Relaxed crystal structures

Na2HfO3 (Pnma), relaxed in r2SCAN:
{"group": "Pnma", "cell": {"a": 5.599, "b": 9.499, "c": 6.261}, "sites": [["Na", "8d", 0.2466, 0.4129, 0.8656], ["Hf", "4c", 0.2775, 0.25, 0.3524], ["O", "8d", -0.002, 0.3907, 0.2997], ["O", "4c", 0.4107, 0.25, 0.6339]]}

K2HfO3 (Pnma), relaxed in PBEsol:
{"group": "Pnma", "cell": {"a": 5.801, "b": 10.377, "c": 6.931}, "sites": [["K", "8d", 0.2344, 0.4135, 0.8857], ["Hf", "4c", 0.2784, 0.25, 0.3398], ["O", "8d", 0.0157, 0.3786, 0.2703], ["O", "4c", 0.34, 0.25, 0.6089]]}
